Relaxed crystal structures

CsInSb4 (Pnma), relaxed in r2SCAN:
{"group": "Pnma", "cell": {"a": 11.238, "b": 4.346, "c": 19.183}, "sites": [["Cs", "4c", 0.6818, 0.75, 0.0671], ["In", "4c", 0.1755, 0.25, 0.1337], ["Sb", "4c", 0.3311, 0.75, 0.1077], ["Sb", "4c", 0.421, 0.75, 0.2463], ["Sb", "4c", 0.5881, 0.25, 0.2269], ["Sb", "4c", 0.969, 0.25, 0.046]]}

KInSb4 (Pnma), relaxed in r2SCAN:
{"group": "Pnma", "cell": {"a": 10.808, "b": 4.314, "c": 18.501}, "sites": [["K", "4c", 0.6837, 0.75, 0.0639], ["In", "4c", 0.1869, 0.25, 0.1324], ["Sb", "4c", 0.3454, 0.75, 0.0972], ["Sb", "4c", 0.4431, 0.75, 0.2397], ["Sb", "4c", 0.6181, 0.25, 0.2191], ["Sb", "4c", 0.9649, 0.25, 0.0476]]}

NaInSb4 (Pnma), relaxed in r2SCAN:
{"group": "Pnma", "cell": {"a": 10.623, "b": 4.267, "c": 17.688}, "sites": [["Na", "4c", 0.6631, 0.75, 0.058], ["In", "4c", 0.1906, 0.25, 0.1315], ["Sb", "4c", 0.3495, 0.75, 0.087], ["Sb", "4c", 0.4613, 0.75, 0.2331], ["Sb", "4c", 0.6413, 0.25, 0.2094], ["Sb", "4c", 0.9585, 0.25, 0.0489]]}

NaInSb3As (Pnma), relaxed in r2SCAN:
{"group": "Pnma", "cell": {"a": 10.41, "b": 4.143, "c": 17.208}, "sites": [["Na", "4c", 0.6449, 0.75, 0.0479], ["In", "4c", 0.1982, 0.25, 0.1316], ["As", "4c", 0.3485, 0.75, 0.0916], ["Sb", "4c", 0.4568, 0.75, 0.2314], ["Sb", "4c", 0.6431, 0.25, 0.2045], ["Sb", "4c", 0.958, 0.25, 0.0513]]}

Na2In2Sb7As (P21/m), relaxed in r2SCAN:
{"group": "P2_1/m", "cell": {"a": 10.519, "b": 4.207, "c": 17.453, "beta": 89.8}, "sites": [["Na", "2e", 0.6412, 0.75, 0.0486], ["Na", "2e", 0.1652, 0.75, 0.4427], ["In", "2e", 0.2002, 0.25, 0.1264], ["In", "2e", 0.6882, 0.25, 0.363], ["As", "2e", 0.3475, 0.75, 0.0872], ["Sb", "2e", 0.8503, 0.75, 0.4084], ["Sb", "2e", 0.451, 0.75, 0.2257], ["Sb", "2e", 0.9677, 0.75, 0.2614], ["Sb", "2e", 0.6346, 0.25, 0.2022], ["Sb", "2e", 0.1499, 0.25, 0.2884], ["Sb", "2e", 0.96, 0.25, 0.0507], ["Sb", "2e", 0.457, 0.25, 0.4504]]}

Na2In2Sb7As (P21/m), relaxed in HSEsol:
{"group": "P2_1/m", "cell": {"a": 10.217, "b": 4.161, "c": 17.348, "beta": 89.83}, "sites": [["Na", "2e", 0.6454, 0.75, 0.0494], ["Na", "2e", 0.1661, 0.75, 0.444], ["In", "2e", 0.1986, 0.25, 0.1263], ["In", "2e", 0.6865, 0.25, 0.363], ["As", "2e", 0.3472, 0.75, 0.0878], ["Sb", "2e", 0.8513, 0.75, 0.4069], ["Sb", "2e", 0.446, 0.75, 0.2276], ["Sb", "2e", 0.9655, 0.75, 0.2589], ["Sb", "2e", 0.6331, 0.25, 0.2037], ["Sb", "2e", 0.1512, 0.25, 0.2872], ["Sb", "2e", 0.9558, 0.25, 0.0496], ["Sb", "2e", 0.4535, 0.25, 0.4515]]}

NaInBiSb3 (Pnma), relaxed in r2SCAN:
{"group": "Pnma", "cell": {"a": 10.727, "b": 4.316, "c": 17.592}, "sites": [["Na", "4c", 0.6578, 0.75, 0.0586], ["In", "4c", 0.1936, 0.25, 0.13], ["Sb", "4c", 0.3484, 0.75, 0.0847], ["Bi", "4c", 0.4607, 0.75, 0.2366], ["Sb", "4c", 0.6458, 0.25, 0.2097], ["Sb", "4c", 0.9605, 0.25, 0.0492]]}

Na2In2Bi2Sb5As (P21/m), relaxed in r2SCAN:
{"group": "P2_1/m", "cell": {"a": 10.648, "b": 4.255, "c": 17.335, "beta": 89.8}, "sites": [["Na", "2e", 0.6351, 0.75, 0.0489], ["Na", "2e", 0.1607, 0.75, 0.4426], ["In", "2e", 0.204, 0.25, 0.1246], ["In", "2e", 0.6912, 0.25, 0.3647], ["As", "2e", 0.3468, 0.75, 0.0849], ["Sb", "2e", 0.8492, 0.75, 0.4106], ["Bi", "2e", 0.4517, 0.75, 0.2298], ["Bi", "2e", 0.9666, 0.75, 0.2574], ["Sb", "2e", 0.6402, 0.25, 0.2023], ["Sb", "2e", 0.1535, 0.25, 0.2883], ["Sb", "2e", 0.963, 0.25, 0.0512], ["Sb", "2e", 0.4589, 0.25, 0.4501]]}

LiInSb4 (Pnma), relaxed in r2SCAN:
{"group": "Pnma", "cell": {"a": 11.13, "b": 4.236, "c": 16.188}, "sites": [["Li", "4c", 0.608, 0.75, 0.0479], ["In", "4c", 0.1965, 0.25, 0.1302], ["Sb", "4c", 0.349, 0.75, 0.0767], ["Sb", "4c", 0.4817, 0.75, 0.2282], ["Sb", "4c", 0.6538, 0.25, 0.1934], ["Sb", "4c", 0.9653, 0.25, 0.0552]]}

Na2In2Bi2Sb5As (Pm), relaxed in r2SCAN:
{"group": "Pm", "cell": {"a": 7.517, "b": 4.295, "c": 12.649, "beta": 99.26}, "sites": [["Na", "1a", 0.236, 0, 0.993], ["Na", "1b", 0.7412, 0.5, -0.0141], ["In", "1a", 0.9946, 0, 0.2359], ["In", "1b", -0.0086, 0.5, 0.7148], ["As", "1b", 0.1199, 0.5, 0.141], ["Sb", "1a", 0.8593, 0, 0.8239], ["Bi", "1b", 0.4502, 0.5, 0.2809], ["Bi", "1a", 0.513, 0, 0.6758], ["Sb", "1a", 0.6085, 0, 0.166], ["Sb", "1b", 0.3664, 0.5, 0.7951], ["Sb", "1a", 0.1104, 0, 0.4618], ["Sb", "1b", 0.8677, 0.5, 0.4898]]}

Na2In2Bi2Sb5As (Pmn21), relaxed in r2SCAN:
{"group": "Pmn2_1", "cell": {"a": 4.254, "b": 10.635, "c": 17.382}, "sites": [["Na", "2a", 0, 0.6162, 0.554], ["Na", "2a", 0, 0.0924, 0.9479], ["In", "2a", 0, 0.9537, 0.1271], ["In", "2a", 0, 0.4389, 0.3668], ["As", "2a", 0, 0.9044, 0.5866], ["Sb", "2a", 0, 0.4016, 0.9112], ["Bi", "2a", 0, 0.7978, 0.731], ["Bi", "2a", 0, 0.2866, 0.758], ["Sb", "2a", 0, 0.3914, 0.2042], ["Sb", "2a", 0, 0.9, 0.2896], ["Sb", "2a", 0, 0.7158, 0.0482], ["Sb", "2a", 0, 0.2041, 0.4478]]}
